Relaxed structures: amorphous Zn48Ge26W20In6 oxide

A learned potential made each cell by melting and quenching, and DFT then relaxed it at 0 K.

A cell of the glass, with its volume free (Ge10In2O62W7Zn18), relaxed in r2SCAN+rVV10:
99
Lattice="10.9654 0 0 0 10.9654 0 0 0 10.9654" pbc="T T T"
In 8.849 1.28 0.311
W 5.695 1.85 0.284
Zn 0.947 8.75 0.517
O 6.456 5.004 0.627
O 3.703 5.214 0.836
O 4.711 9.02 0.8
O 6.803 0.481 0.908
O 2.493 2.638 0.868
O 1.963 10.298 0.919
In 1.06 1.141 0.978
Zn 6.604 9.447 0.973
O 8.936 5.479 1.074
Zn 10.581 6.265 1.494
O 10.097 0.062 1.583
W 2.607 4.19 1.737
O 1.041 5.009 1.696
O 5.201 2.658 1.778
Ge 7.398 5.648 1.891
O 9.105 2.839 2.126
Zn 3.428 9.721 2.14
O 0.105 8.001 2.215
O 7.014 7.342 2.307
O 0.693 2.099 2.889
O 6.517 9.609 3.026
O 2.838 8.147 3.349
Ge 10.237 10.69 3.31
O 4.019 0.093 3.404
Zn 6.289 3.074 3.358
O 3.174 4.041 3.447
O 7.148 4.772 3.388
W 10.136 2.844 3.558
Ge 1.11 8.378 3.587
W 7.778 8.193 3.811
O 0.853 10.134 3.806
O 6.825 1.286 3.887
O 9.055 9.517 3.865
Ge 5.696 10.901 3.943
O 10.756 4.484 4.115
O 8.912 6.822 4.059
O 9.808 1.064 4.35
Zn 8.552 5.047 4.759
O 8.83 3.131 4.976
O 5.181 3.336 4.961
Zn 2.897 7.033 5.094
O 0.883 7.509 5.081
O 2.656 2.071 5.294
O 6.843 8.13 5.266
Zn 3.309 0.171 5.396
Zn 8.008 1.476 5.43
W 3.508 3.604 5.429
O 2.522 5.197 5.599
O 5.283 10.633 5.623
Zn 0.604 4.898 5.848
O 5.407 5.841 6.437
O 3.725 8.152 6.394
O 8.221 5.357 6.678
Zn 10.942 8.03 6.736
Zn 5.58 7.742 6.758
O 7.957 0.446 6.987
O 9.948 9.597 6.955
O 2.436 10.589 7.041
O 10.78 6.097 7.118
O 0.531 3.451 7.241
O 3.797 3.538 7.299
Ge 6.589 4.984 7.318
O 6.566 3.215 7.377
Zn 6.171 10.59 7.376
Ge 2.751 8.967 7.597
Ge 9.384 5.63 8.02
O 6.408 8.856 8.028
O 4.929 0.98 8.067
O 10.463 1.285 8.141
O 1.457 7.906 8.073
W 9.367 10.882 8.119
Ge 5.082 2.685 8.158
O 8.854 7.21 8.648
Zn 3.253 0.473 8.996
W 0.575 3.04 8.978
O 6.85 5.457 8.998
O 1.967 1.93 9.119
O 9.563 4.269 9.104
O 3.568 9.447 9.135
Zn 6.74 7.511 9.325
Zn 1.335 6.526 9.492
O 10.268 9.664 9.528
O 8.266 0.164 9.563
O 1.275 4.583 9.596
O 4.842 7.004 9.68
O 4.992 3.222 9.847
Ge 9.401 8.23 10.014
Zn 5.03 5.194 10.342
Zn 8.036 4.426 10.408
Ge 3.887 8.238 10.444
O 10.696 2.182 10.618
O 7.369 2.59 10.605
O 4.368 0.814 10.719
O 10.731 7.276 10.665
O 7.842 8.378 10.821
O 2.359 7.53 10.857

A cell of the glass, with its volume free (Ge9In2O63W8Zn18), relaxed in r2SCAN+rVV10:
100
Lattice="11.0099 0 0 0 11.0099 0 0 0 11.0099" pbc="T T T"
O 5.517 3.391 0.156
Zn 4.491 4.929 0.297
Zn 8.513 0.632 0.449
O 10.857 3.376 0.538
Zn 9.796 8.158 0.602
Ge 7.18 6.214 0.791
Zn 1.797 3.048 0.873
O 2.409 10.143 1.026
O 7.092 10.353 0.964
O 7.978 7.735 1.072
O 7.752 2.26 1.225
O 2.834 4.618 1.267
Ge 1.832 6.046 1.256
O 5.545 6.216 1.346
Zn 4.427 7.839 1.33
O 8.023 4.787 1.416
O 9.89 0.406 1.748
Zn 9.916 4.671 1.747
O 2.607 7.503 1.66
O 2.191 1.665 2.102
O 10.63 8.827 2.238
O 0.493 5.545 2.311
Zn 7.27 9.013 2.361
W 2.576 -0.001 2.55
W 7.651 3.002 2.889
O 5.508 8.506 2.885
O 4.3 0.263 3.011
W 10.223 10.315 3.091
O 9.311 3.422 3.342
O 0.918 10.962 3.525
O 9.183 6.889 3.55
O 8.446 9.881 3.613
O 6.385 4.115 3.676
O 7.264 1.534 3.776
Zn 0.986 4.999 4.145
O 2.887 9.479 4.076
Ge 5.42 7.729 4.446
O 1.097 6.939 4.638
O 3.859 6.976 4.699
Zn 4.607 10.44 4.707
O 6.542 6.426 4.758
O 9.892 0.461 4.912
Zn 7.854 0.172 4.974
O 1.727 3.537 5.011
W 10.052 7.065 5.03
Ge 2.44 8.022 4.992
O 10.725 8.98 4.965
O 5.925 9.12 5.447
O 10.37 5.288 5.485
W 6.294 4.751 5.578
In 0.635 2.079 5.894
O 7.639 3.638 5.917
O 4.707 4.081 5.936
Ge 10.615 10.315 6.089
O 8.859 7.511 6.221
O 1.111 0.09 6.416
O 4.206 0.274 6.396
Zn 2.838 4.066 6.596
O 7.138 0.645 6.668
Zn 9.365 4.176 6.718
O 2.436 8.43 6.689
O 9.931 2.376 7.005
Zn 2.723 10.218 7.249
O 6.587 5.601 7.263
Zn 6.387 8.715 7.323
Ge 5.535 0.709 7.449
O 2.1 2.423 7.445
O 2.433 5.735 7.484
O 9.547 10.245 7.453
O 4.861 7.563 7.619
In 8.666 1.119 8.091
O 10.979 7.359 8.238
O 9.153 5.418 8.256
O 5.473 2.12 8.396
W 3.384 6.987 8.426
Ge 7.62 6.253 8.522
O 5.714 10.223 8.48
O 7.725 8.012 8.622
Zn 9.563 8.84 8.781
Ge 1.85 1.575 8.949
O 0.227 4.201 8.886
O 2.368 10.925 9.01
W 10.86 5.989 9.34
O 2.562 8.274 9.349
O 0.112 1.432 9.427
O 8.72 2.754 9.587
O 7.834 0.066 9.723
O 4.043 5.975 9.723
Ge 10.43 2.969 9.91
Zn 4.542 2.247 10.077
O 7.066 5.624 10.08
O 2.624 2.501 10.206
O 10.598 9.278 10.335
Zn 1.498 9.605 10.283
W 6.069 10.255 10.426
O 1.247 6.15 10.539
Zn 7.284 3.521 10.64
O 9.696 6.326 10.648
O 4.858 0.425 10.823
O 5.329 8.684 10.783

A cell of the glass, with its volume free (Ge10In2O61W7Zn17), relaxed in r2SCAN+rVV10:
97
Lattice="10.8424 0 0 0 10.8424 0 0 0 10.8424" pbc="T T T"
O 4.85 3.935 0.109
O 1 6.146 0.384
O 5.722 9.86 0.532
W 0.994 9.989 0.569
Ge 4.382 8.732 0.664
O 6.713 1.838 0.781
O 4.993 7.029 0.758
O 10.389 0.039 1.056
O 7.024 4.701 1.208
Ge 8.754 4.295 1.349
In 7.2 6.905 1.305
O 9.266 6.015 1.409
W 5.616 3.043 1.476
O 10.503 8.341 1.784
W 0.401 6.73 1.938
O 4.22 2.051 1.992
O 1.816 9.83 2.235
O 7.667 8.73 2.256
Zn 9.229 9.872 2.346
O 4.277 8.856 2.457
Zn 6.109 9.901 2.49
O 9.177 3.308 2.736
O 1.924 7.348 2.742
O 3.866 4.98 3.033
Zn 4.477 6.849 3.051
O 6.271 3.347 3.203
O 0.097 5.506 3.302
O 6.382 6.623 3.32
O 8.773 0.527 3.506
O 1.682 3.302 3.521
O 6.074 0.575 3.74
Zn 4.204 1.262 3.742
Zn 7.756 2.125 3.698
Zn 10.72 2.646 3.884
W 2.558 9.046 3.863
Zn 7.762 7.967 4.232
W 3.021 4.101 4.37
O 3.274 10.598 4.367
In 6.727 4.949 4.522
O 9.404 9.046 4.62
O 8.506 6.129 4.722
O 3.68 7.819 4.693
O 0.121 0.956 4.817
Ge 10.116 5.507 4.872
O 3.866 2.664 4.983
O 1.258 9.074 5.051
O 6.333 9.055 5.131
Ge 9.501 10.774 5.083
O 10.29 3.886 5.446
Ge 6.437 10.783 5.362
O 7.5 3.191 5.476
O 4.891 5.002 5.534
O 2.155 5.028 5.672
O 0.165 6.638 5.885
O 7.987 0.461 6.03
Zn 4.876 8.299 6.222
Zn 1.13 0.387 6.362
O 5.225 0.566 6.444
Zn 10.45 8.446 6.422
O 10.181 10.356 6.843
Ge 1.657 6.301 6.97
Ge 4.816 5.729 7.115
Ge 7.751 3.29 7.202
O 6.093 6.954 7.161
O 1.293 2.203 7.303
Zn 0.175 3.772 7.256
O 3.374 6.738 7.252
O 7.843 5.083 7.37
O 8.553 8.139 7.46
O 1.137 7.846 7.834
O 4.24 9.197 7.8
O 9.353 2.828 7.888
Zn 8.554 10.411 7.946
O 2.134 0.013 8.026
Ge 5.186 10.641 8.053
O 1.012 5.211 8.188
W 7.909 6.697 8.307
O 6.754 2.557 8.373
O 6.768 10.054 8.536
O 4.922 4.8 8.556
Zn 2.508 8.979 8.64
W 1.821 1.616 8.982
Zn 4.971 2.865 9.057
O 9.404 6.324 9.171
O 4.77 0.891 9.339
O 2.99 2.862 9.297
Zn 0.413 6.806 9.447
Ge 9.327 2.236 9.6
O 8.624 0.672 9.683
O 0.253 2.177 9.754
O 6.934 6.859 9.859
O 0.396 8.88 10.149
Zn 6.664 0.354 10.241
Zn 5.145 5.733 10.201
O 1.925 0.472 10.591
O 9.055 3.613 10.611
O 2.896 8.818 10.627

A cell of the glass, with its volume free (Ge9In2O63W8Zn18), relaxed in r2SCAN+rVV10:
100
Lattice="11.2243 0 0 0 11.2243 0 0 0 11.2243" pbc="T T T"
O 9.247 2.153 0.022
O 10.418 4.903 0.174
Ge 11.138 9.246 0.15
O 4.389 8.182 0.294
O 9.439 8.806 0.489
O 11.065 11.145 0.529
Zn 5.91 6.885 0.602
Zn 2.49 7.642 0.618
O 3.11 2.882 0.741
O 6.453 2.086 0.852
O 5.22 5.085 0.861
O 4.474 11.071 0.886
O 1.5 9.306 1.006
Ge 7.879 9.39 0.953
In 2.294 11.164 1.011
Zn 9.587 0.681 1.404
O 6.954 8.118 1.702
O 7.96 10.899 1.872
Zn 6.06 0.439 2.094
O 2.721 4.738 2.165
O 1.931 1.278 2.463
O 2.84 7.53 2.507
W 2.748 2.877 2.746
O 9.299 2.035 2.809
Ge 2.273 6.118 3.188
O 9.5 7.671 3.159
O 5.229 10.036 3.303
O 4.339 2.575 3.43
O 0.514 5.909 3.463
Zn 7.328 7.645 3.525
O 7.045 5.809 3.649
O 6.622 1.317 3.901
O 1.755 3.35 4.132
W 8.336 1.792 4.268
W 10.542 6.995 4.368
O 2.937 5.848 4.805
O 7.704 9.105 4.801
O 5.218 7.679 4.895
W 4.496 9.786 4.885
O 0.198 8.348 5.033
O 3.678 0.232 5.072
O 9.12 0.516 5.201
Zn 5.026 1.972 5.189
O 8.326 3.293 5.247
O 3.024 8.757 5.175
In 7.399 5.34 5.501
O 1.033 11.012 5.523
O 9.364 6.327 5.587
Zn 1.899 3.995 5.985
W 4.235 6.606 5.968
Ge 2.235 0.94 6.2
O 3.347 2.409 6.311
O 5.36 5.28 6.257
Zn 1.538 9.201 6.293
O 5.646 9.953 6.251
Zn 10.489 10.893 6.287
O 0.412 5.368 6.442
O 0.932 2.278 6.619
W 7.737 9.355 6.568
O 6.053 2.43 6.787
O 9.563 9.185 6.882
O 2.935 5.327 7.241
Zn 9.879 5.257 7.335
O 4.105 7.628 7.437
O 7.058 7.967 7.433
Zn 7.773 3.099 7.48
O 7.857 5.063 7.501
O 7.604 10.923 7.458
O 2.54 10.952 7.526
Ge 1.436 6.128 7.692
O 1.135 7.859 7.681
Ge 10.987 2.187 7.931
Zn 4.44 3.078 7.888
O 9.708 3.345 7.895
O 10.448 0.537 8
Zn 6.213 0.783 7.985
Zn 10.511 8.357 8.367
O 4.57 1.261 8.802
Zn 5.419 7.994 8.75
O 9.709 6.637 9.042
Ge 3.45 11.195 9.003
O 7.268 2.037 9.204
O 0.838 5.367 9.167
Zn 7.71 6.008 9.186
O 4.524 9.815 9.386
O 0.566 2.26 9.516
O 4.382 3.969 9.605
O 11.143 9.581 9.641
Zn 0.243 0.254 9.75
O 6.41 7.04 9.984
O 2.233 0.173 10.202
Ge 10.921 6.128 10.308
O 7.599 4.451 10.605
Zn 10.816 3.294 10.679
W 7.566 2.709 10.84
O 2.78 5.867 10.926
O 6.785 9.912 10.855
Ge 5.052 9.72 11.13
W 3.808 4.468 11.223
O 0.43 7.44 11.17

A cell of the glass, with its volume free (Ge10In2O62W7Zn18), relaxed in r2SCAN+rVV10:
99
Lattice="11.0623 0 0 0 11.0623 0 0 0 11.0623" pbc="T T T"
Zn 8.972 7.452 0.008
O 10.673 6.533 0.237
O 1.142 3.908 0.645
O 8.253 4.497 0.715
O 2.669 10.183 0.733
O 6.942 2.001 0.819
W 6.579 3.979 1.103
Zn 10.233 4.458 1.117
Zn 3.937 6.329 1.184
O 2.314 7.508 1.369
Ge 0.655 7.093 1.519
Zn 0.623 10.481 1.522
Zn 8.511 1.209 1.6
O 5.864 5.586 1.575
O 3.809 2.132 1.732
O 8.173 8.015 1.676
O 4.938 7.99 1.837
O 9.509 10.626 1.788
W 3.86 9.471 1.929
O 9.943 2.584 1.979
O 5.132 10.679 2.005
Zn 2.434 3.333 2.055
O 11.027 8.625 2.178
O 3.138 5.106 2.474
O 0.043 5.737 2.583
Zn 6.679 7.075 2.599
Ge 9.29 9.065 2.56
Zn 5.367 1.442 2.739
O 6.278 3.286 2.828
O 1.058 0.737 2.883
Ge 11.024 2.065 3.254
O 2.964 9.571 3.431
O 7.554 0.951 3.485
O 1.063 3.433 3.577
O 7.51 5.905 3.947
Ge 0.358 5.128 4.212
Ge 3.379 5.33 4.18
O 9.03 8.834 4.249
O 4.797 6.316 4.426
O 4.618 0.805 4.517
Zn 1.808 10.863 4.521
O 10.007 1.471 4.59
In 6.143 4.438 4.559
O 4.117 3.855 4.829
O 5.68 9.1 4.938
O 10.082 4.294 4.978
O 1.859 5.662 4.985
O 10.585 6.797 5.014
W 8.226 1.294 5.105
O 0.276 9.856 5.094
Zn 3.47 2.172 5.224
O 6.728 2.396 5.545
Zn 7.589 9.081 5.465
Ge 4.691 10.414 5.504
O 1.661 1.535 5.649
In 8.634 5.945 5.698
Zn 5.467 7.321 5.905
W 10.825 8.392 5.929
O 3.041 10.051 5.907
O 7.984 10.894 6.021
O 6.936 4.735 6.53
O 7.318 7.446 6.513
O 8.857 2.426 6.708
Zn 10.503 3.496 6.727
O 1.096 8.047 7.045
O 9.465 8.644 7.028
Ge 7.308 3.166 7.235
O 5.337 10.721 7.154
Ge 1.86 1.535 7.393
O 3.63 2.033 7.351
O 9.762 5.248 7.42
O 4.381 6.991 7.464
Zn 2.374 9.369 7.539
O 0.79 2.835 7.979
O 10.192 0.028 8.105
Ge 4.875 1.014 8.136
O 1.866 0.057 8.275
O 6.335 2.012 8.251
Zn 7.975 7.988 8.318
O 7.904 3.715 8.895
Ge 9.122 4.992 9.026
W 4.592 7.713 9.082
O 6.22 8.414 9.179
O 3.335 9.013 9.21
O 2.156 4.996 9.326
O 8.359 6.454 9.543
W 9.877 10.711 9.747
O 4.51 0.655 9.792
O 9.051 9.088 9.824
W 1.233 3.679 9.883
O 10.394 4.098 9.889
Zn 7.305 2.15 9.994
O 2.339 2.232 10.026
Zn 2.556 11.014 10.081
O 8.819 0.965 10.355
O 4.356 6.519 10.357
O 0.397 10.761 10.642
O 5.5 3.709 10.731
Zn 4.213 2.193 10.966

A cell of the glass, with its volume free (Ge9In4O62W7Zn17), relaxed in r2SCAN+rVV10:
99
Lattice="10.9555 0 0 0 10.9555 0 0 0 10.9555" pbc="T T T"
Zn 4.634 7.304 0.061
Ge 6.69 4.631 0.184
O 10.839 5.209 0.165
Ge 1.332 10.559 0.213
O 5.152 5.299 0.574
Zn 1.589 6.023 0.715
O 6.617 7.8 0.846
O 5.849 1.298 0.911
O 10.346 2.635 0.892
Zn 1.411 2.793 0.915
W 8.462 7.383 0.998
O 10.699 10.728 1.084
O 2.519 4.303 1.27
In 7.253 10.331 1.261
O 7.561 3.701 1.425
Zn 9.527 4.359 1.405
O 2.401 10.112 1.542
O 8.303 1.182 1.592
O 1.048 7.574 1.725
O 3.879 7.688 1.92
O 8.591 8.89 2.041
W 10.207 1.199 2.13
Ge 6.813 2.212 2.174
O 9.317 6.292 2.22
Ge 2.423 8.541 2.337
Zn 3.918 3.819 2.441
O 5.772 9.845 2.641
O 0.919 1.777 2.697
Zn 5.627 7.804 2.655
O 5.588 3.222 3.068
O 9.38 3.166 3.251
O 6.775 1.073 3.594
O 6.609 6.502 3.554
In 0.066 7.254 3.566
O 9.799 0.426 3.707
O 1.88 8.52 4.027
O 2.892 3.5 4.146
O 0.828 5.448 4.138
W 5.899 10.429 4.441
Zn 1.464 2.227 4.504
O 3.653 6.298 4.579
Zn 8.092 7.067 4.56
O 9.641 8.128 4.716
Ge 2.391 5.079 4.752
Zn 5.514 5.74 4.892
O 4.56 9.369 4.948
Zn 9.317 9.966 4.861
Zn 6.136 2.604 4.971
W 9.403 3.631 4.996
O 7.32 9.56 4.961
O 9.096 5.37 5.158
O 1.564 0.475 5.296
Zn 3.165 8.076 5.468
O 0.015 3.034 5.598
O 5.465 0.862 5.671
O 7.998 2.842 5.784
O 5.307 4.095 5.914
O 6.526 7.071 6.17
O 2.477 4.757 6.518
O 9.045 10.858 6.578
W 1.413 10.864 6.971
Ge 4.025 3.956 7.096
O 0.462 9.35 7.09
Zn 4.625 0.769 7.345
O 3.009 7.803 7.342
O 3.504 2.342 7.473
O 3.09 10.506 7.586
O 6.687 9.872 7.745
W 7.194 6.945 7.817
O 8.762 7.786 7.851
O 0.799 1.203 7.984
O 7.35 5.219 8.076
W 8.327 10.811 8.181
In 2.431 6.086 8.268
O 7.956 1.534 8.518
Zn 8.051 3.446 8.473
O 4.305 4.996 8.461
O 9.852 3.846 8.569
O 0.358 6.42 8.605
In 10.606 8.366 8.876
Zn 2.99 8.908 8.909
Zn 2.178 2.26 9.045
O 6.095 7.685 9.067
O 5.302 0.572 9.164
O 9.716 10.282 9.154
O 1.647 4.149 9.268
Ge 10.943 4.825 9.407
Ge 5.874 9.625 9.353
O 6.514 3.299 9.906
O 1.325 9.359 9.883
O 4.407 9.199 10.183
O 7.341 10.102 10.188
Ge 5.361 1.927 10.278
O 3.827 2.675 10.329
O 2.916 6.582 10.297
Zn 3.608 4.607 10.422
O 1.699 1.222 10.687
O 9.533 7.89 10.657
O 7.968 5.761 10.829
